Relaxed structures: P42/mnm MgF2(101) on Cmc21 Mg2PN3(100)

1 cell of MgF2(101) on 1 of Mg2PN3(100), with [010] along [001]; the film is strained by +2.6% and +2.2% in the plane and −1.6% along its normal. The learned potential PET-MAD placed the film on the substrate, for up to three pairs of terminations. DFT then relaxed up to 6 Å on each side of the interface, with the rest of the substrate held and the rest of the film rigid, and the same atoms of each slab alone.

The strained slab of P42/mnm MgF2(101) alone (32 F and 16 Mg atoms), relaxed in r2SCAN+rVV10:
48
Lattice="4.6866 0 0 0 5.6369 0 0 0 32" pbc="T T F"
F 3.547 0.381 6.573
F 3.159 3.201 6.574
Mg 2.323 1.665 7.316
Mg 4.385 4.484 7.316
F 0.774 2.815 7.957
F 1.251 5.63 7.956
F 3.105 1.509 9.094
F 3.603 4.327 9.093
Mg 4.552 2.699 9.768
Mg 2.158 5.518 9.768
F 0.752 1.069 10.507
F 1.272 3.886 10.506
F 3.626 2.63 11.538
F 3.084 5.448 11.538
Mg 4.527 0.993 12.273
Mg 2.183 3.812 12.273
F 1.268 2.18 13.006
F 0.756 4.999 13.005
F 3.609 0.912 14.023
F 3.099 3.732 14.024
Mg 2.183 2.102 14.758
Mg 4.527 4.92 14.757
F 1.268 0.47 15.491
F 0.756 3.289 15.49
F 3.099 2.022 16.509
F 3.609 4.839 16.508
Mg 2.183 0.392 17.242
Mg 4.527 3.21 17.242
F 0.756 1.579 17.975
F 1.268 4.397 17.976
F 3.099 0.311 18.994
F 3.609 3.129 18.993
Mg 4.527 1.5 19.727
Mg 2.183 4.318 19.727
F 1.268 2.687 20.461
F 0.756 5.506 20.46
F 3.612 1.423 21.49
F 3.097 4.243 21.49
Mg 2.208 2.611 22.225
Mg 4.504 5.43 22.225
F 1.256 0.989 22.904
F 0.771 3.809 22.904
F 3.122 2.499 24.041
F 3.591 5.318 24.041
Mg 2.044 0.838 24.679
Mg 4.67 3.655 24.677
F 0.823 2.123 25.433
F 1.2 4.944 25.433
